Relaxed structures: Fd-3m Y2Ti2O7(110) on Cc Cu2SiS3(010)

1 cell of Y2Ti2O7(110) on 2 of Cu2SiS3(010), with [1-10] along [101]; the film is strained by +3.1% and +0.9% in the plane and −1.3% along its normal. The learned potential PET-MAD placed the film on the substrate, for up to three pairs of terminations. DFT then relaxed up to 6 Å on each side of the interface, with the rest of the substrate held and the rest of the film rigid, and the same atoms of each slab alone.

The interface (32 Cu, 84 O, 48 S, 16 Si, 24 Ti and 24 Y atoms), relaxed in r2SCAN+rVV10:
228
Lattice="4.2906 5.9656 0 -8.2422 5.9656 0 0 0 57.6" pbc="T T F"
S 0.128 2.326 6.851
S -1.847 8.292 6.851
S -4.173 5.192 6.984
S 2.093 5.192 6.984
Cu -0.395 0.334 7.73
Si -4.512 3.282 7.699
Si 1.754 3.282 7.699
Cu -2.371 6.299 7.73
Cu -0.787 2.967 8.833
Cu -2.763 8.933 8.833
S -3.074 2.322 8.869
S -5.05 8.287 8.869
Cu -5.047 5.957 8.959
Cu 1.22 5.957 8.959
S -7.241 5.27 9.135
S -0.974 5.27 9.135
Cu -4.102 2.993 10.775
Si -8.145 6.096 10.825
Si -1.879 6.096 10.825
Cu -6.078 8.959 10.775
S 0.008 2.228 10.861
S -3.974 5.309 10.931
S 2.293 5.309 10.931
S -1.968 8.194 10.861
S -7.11 5.3 12.62
S -0.844 5.3 12.62
Cu -0.987 2.99 12.749
Si -5.024 6.106 12.718
Si 1.243 6.106 12.718
S -5.111 8.199 12.713
S 1.155 8.199 12.713
Cu -2.963 8.956 12.749
S -4.135 5.275 14.424
S 2.131 5.275 14.424
Cu -0.013 0.014 14.49
Cu -1.989 5.98 14.49
Cu -4.134 2.997 14.605
Cu 2.132 2.997 14.605
S -0.014 2.292 14.671
S -1.99 8.258 14.671
Cu -5.108 5.973 16.345
Cu 1.159 5.973 16.345
Si -0.903 3.124 16.377
S -0.99 5.216 16.382
Si -2.878 9.089 16.377
S -2.966 11.182 16.382
S -2.989 2.317 16.475
S -4.965 8.283 16.475
S 0.144 2.317 18.153
S -4.123 5.216 18.246
S 2.143 5.216 18.246
S -1.832 8.283 18.153
Cu 0.001 0.007 18.283
Si -4.036 3.124 18.251
Si 2.231 3.124 18.251
Cu -1.975 5.973 18.283
S -3.147 2.292 19.957
Cu -1.001 2.997 20.023
S -5.123 8.258 19.957
Cu -2.976 8.963 20.023
Cu -5.122 5.98 20.138
Cu 1.145 5.98 20.138
S -7.269 5.275 20.205
S -1.002 5.275 20.205
Si 0.085 0.141 21.91
S -0.002 2.234 21.915
Cu -4.12 2.99 21.879
Cu 2.146 2.99 21.879
Si -1.891 6.106 21.91
S -1.978 8.199 21.915
S -3.977 5.3 22.009
S 2.289 5.3 22.009
S -7.126 5.315 23.695
S -0.827 5.277 23.667
Si -5.056 6.14 23.748
S -3.072 2.23 23.752
Si 1.271 6.095 23.811
S -5.123 8.231 23.779
Cu -2.956 8.963 23.801
Cu -0.885 2.924 23.931
Cu -2.152 6.084 25.356
Cu -4.245 3.087 25.477
S -4.248 5.328 25.492
S 2.196 5.264 25.529
S 0.185 2.238 25.826
Cu -8.138 5.891 25.814
S -2.047 8.307 25.787
Cu -5.828 8.942 25.908
Si -3.502 9.293 26.937
Cu -5.584 6.281 27.021
S -0.99 5.183 27.069
S -2.974 2.439 27.246
Cu 1.098 6.146 27.303
Si -0.923 3.073 27.445
S -3.048 11.124 27.836
S -5.027 8.253 27.93
O -0.538 2.879 29.011
O 1.269 6.078 29.411
Ti 1.059 7.97 29.589
Y -1.069 5.394 29.68
O -0.717 7.756 29.826
O -3.053 4.054 29.989
O -2.544 6.403 31.077
O -2.323 1.821 31.233
Y 0.107 2.221 31.188
O -5.853 8.79 31.185
O -0.043 0.062 31.292
O -5.549 4.049 31.336
O 0.034 4.484 31.326
Y 2.247 5.2 31.271
Ti -3.856 4.983 31.368
Ti -1.756 8.161 31.462
O -4.876 6.244 32.572
O -3.144 8.707 32.569
O -3.046 4.237 32.808
Y -7.005 5.167 32.752
O -0.663 7.573 32.75
Ti -5.123 8.218 32.754
Ti -2.86 2.118 33.092
Y -0.76 5.065 33.198
O 1.478 6.21 33.309
O -6.891 7.702 33.325
O -1.09 2.631 33.356
O -5.193 10.091 33.353
O -6.073 4.445 34.715
O 0.662 8.56 34.735
O -0.303 0.239 34.813
Ti 0.159 2.058 34.804
O 0.55 4.175 34.796
Ti 2.3 5.098 34.788
Y -4.048 5.381 34.752
O -1.923 5.984 34.819
O -4.318 7.698 34.755
Y -1.885 8.191 34.833
O -1.078 2.655 36.204
O 1.463 6.193 36.206
O -6.858 7.685 36.207
O -5.105 10.111 36.204
Ti -2.978 2.185 36.518
Y -7.099 5.171 36.52
Y -0.832 5.169 36.518
Ti -4.956 8.153 36.521
O -3.13 4.146 36.834
O -4.804 6.195 36.836
O -0.591 7.682 36.833
O -3.054 8.62 36.835
O -2.33 1.721 38.278
Y 0.153 2.188 38.278
O -5.695 4.15 38.276
O 0.222 4.403 38.278
Ti -3.966 5.167 38.277
Y 2.3 5.171 38.278
O -8.156 5.935 38.277
O -2.235 6.187 38.279
Ti -1.821 8.151 38.277
O -5.604 8.62 38.277
O -3.129 4.146 39.721
O -4.804 6.193 39.722
O -0.592 7.685 39.723
O -3.054 8.62 39.72
Ti -2.98 2.188 40.037
Y -7.098 5.168 40.034
Y -0.833 5.171 40.036
Ti -4.954 8.151 40.034
O -6.858 7.682 40.349
O -5.106 10.111 40.35
O -1.078 2.654 40.351
O 1.463 6.195 40.352
O -0.26 0.221 41.795
Ti 0.155 2.185 41.793
O -3.628 2.654 41.793
O 0.571 4.15 41.792
O -6.044 4.403 41.794
Y -3.966 5.171 41.794
Ti 2.301 5.167 41.793
O -1.889 5.935 41.793
O -4.306 7.687 41.794
Y -1.823 8.153 41.794
O -1.078 2.655 43.236
O 1.463 6.193 43.238
O -6.858 7.685 43.239
O -5.105 10.111 43.236
Ti -2.978 2.185 43.55
Y -7.099 5.171 43.552
Y -0.832 5.169 43.55
Ti -4.956 8.153 43.553
O -3.13 4.146 43.866
O -4.804 6.195 43.868
O -0.591 7.682 43.865
O -3.054 8.62 43.867
O -2.299 6.221 45.248
O -2.331 1.711 45.338
Y -0.005 2.216 45.292
O -5.723 4.195 45.293
Ti -3.981 5.077 45.287
Y 2.22 5.302 45.287
O -8.204 5.969 45.264
Ti -1.806 8.011 45.289
O -5.632 8.643 45.297
O 0.163 4.444 45.392
O -3.169 4.151 46.747
O -4.803 6.213 46.719
O -0.605 7.725 46.746
O -3.07 8.631 46.716
Y -7.059 5.128 46.919
Ti -4.877 8.09 46.876
O -6.884 7.611 47.284
O -5.062 10.158 47.282
Ti -3.105 2.273 47.386
Y -0.75 5.08 47.397
O -1.172 2.685 47.625
O 1.389 6.268 47.635
Ti 0.371 2.129 48.723
Ti 2.395 4.978 48.714
O -4.366 7.732 48.722
O 0.729 4.02 48.777
O -6.219 4.539 48.806
Y -4.03 5.255 48.807
O -2.014 6.033 48.822
Y -1.908 8.194 48.796
O -0.378 0.293 48.886
O -3.9 2.857 48.924
O -6.912 7.689 50.262
O -5.164 10.17 50.266
Ti -4.786 8.027 50.438
Y -3.05 11.252 50.422
O -4.85 6.213 50.773
O -3.083 8.731 50.758

The strained slab of Fd-3m Y2Ti2O7(110) alone (84 O, 24 Ti and 24 Y atoms), relaxed in r2SCAN+rVV10:
132
Lattice="4.2906 5.9656 0 -8.2422 5.9656 0 0 0 34.56" pbc="T T F"
O -1.097 2.544 6.527
O 1.29 6.16 6.604
Ti -2.788 2.058 6.89
Y -0.969 5.477 6.907
O -3.098 4.154 7.115
O -0.693 7.736 7.074
O -5.893 8.803 8.412
O -0.053 0.038 8.525
Y 0.046 2.202 8.522
O 0.029 4.505 8.515
Y 2.225 5.213 8.542
O -2.33 6.272 8.469
O -2.381 1.753 8.615
O -5.507 4.056 8.588
Ti -3.814 4.97 8.62
Ti -1.624 8.149 8.636
O -3.162 8.687 9.674
O -4.831 6.259 9.754
Y -7.001 5.115 9.963
O -0.616 7.63 10.049
Ti -5.083 8.231 9.951
O -3.058 4.187 10.067
Ti -2.896 2.104 10.447
Y -0.803 5.104 10.403
O -1.085 2.642 10.62
O 1.457 6.191 10.603
O -6.867 7.678 10.582
O -5.172 10.093 10.59
O -6.08 4.442 11.949
Ti 0.177 2.032 12.042
O 0.548 4.177 12.039
Ti 2.281 5.064 12.048
Y -4.05 5.382 12.006
O -4.288 7.695 11.998
O 0.636 8.598 12.038
O -0.313 0.237 12.077
O -1.919 5.973 12.069
Y -1.891 8.184 12.088
O -1.067 2.646 13.465
O 1.474 6.184 13.467
O -6.847 7.676 13.468
O -5.094 10.102 13.465
Ti -2.967 2.176 13.779
Y -7.088 5.161 13.781
Y -0.821 5.159 13.779
Ti -4.945 8.144 13.782
O -3.119 4.137 14.095
O -4.793 6.186 14.097
O -0.58 7.673 14.094
O -3.043 8.611 14.096
O -2.319 1.712 15.538
Y 0.164 2.178 15.539
O -5.684 4.141 15.537
O 0.233 4.393 15.539
Ti -3.955 5.158 15.538
Y 2.311 5.162 15.539
O -8.145 5.926 15.538
O -2.224 6.177 15.54
Ti -1.81 8.142 15.538
O -5.593 8.611 15.538
O -3.118 4.136 16.981
O -4.793 6.184 16.983
O -0.581 7.676 16.984
O -3.042 8.611 16.981
Ti -2.969 2.178 17.298
Y -7.087 5.159 17.295
Y -0.821 5.161 17.297
Ti -4.943 8.141 17.295
O -1.067 2.645 17.612
O 1.474 6.186 17.613
O -6.846 7.673 17.61
O -5.095 10.102 17.611
O -0.249 0.212 19.056
Ti 0.166 2.176 19.054
O -3.617 2.645 19.054
O 0.582 4.141 19.053
O -6.033 4.393 19.055
Y -3.955 5.162 19.055
Ti 2.312 5.158 19.054
O -1.878 5.926 19.054
O -4.295 7.678 19.055
Y -1.812 8.144 19.055
O -1.067 2.646 20.497
O 1.474 6.184 20.499
O -6.847 7.676 20.5
O -5.094 10.102 20.497
Ti -2.967 2.176 20.811
Y -7.088 5.161 20.813
Y -0.821 5.159 20.811
Ti -4.945 8.144 20.814
O -3.119 4.137 21.127
O -4.793 6.186 21.129
O -0.58 7.673 21.126
O -3.043 8.611 21.128
Ti -3.97 5.068 22.548
Y 2.231 5.293 22.548
O -8.193 5.96 22.525
O -2.288 6.212 22.508
Ti -1.795 8.002 22.55
O -2.32 1.702 22.599
Y 0.006 2.207 22.553
O -5.712 4.185 22.554
O -5.621 8.633 22.558
O 0.174 4.434 22.652
O -3.158 4.141 24.008
O -4.792 6.203 23.98
O -0.594 7.715 24.007
O -3.058 8.621 23.977
Ti -4.866 8.081 24.137
Y -7.048 5.118 24.18
O -6.873 7.602 24.545
O -5.051 10.149 24.543
Ti -3.094 2.263 24.647
Y -0.739 5.071 24.658
O -1.161 2.676 24.886
O 1.4 6.259 24.896
Ti 0.382 2.12 25.984
O 0.74 4.011 26.037
Ti 2.406 4.968 25.975
O -4.355 7.722 25.983
O -0.367 0.283 26.147
O -6.208 4.529 26.066
Y -4.019 5.246 26.068
O -2.002 6.024 26.083
Y -1.897 8.184 26.057
O -3.889 2.848 26.184
O -6.9 7.68 27.523
O -5.153 10.161 27.526
Ti -4.775 8.018 27.699
Y -3.039 11.242 27.683
O -4.839 6.203 28.033
O -3.072 8.721 28.019
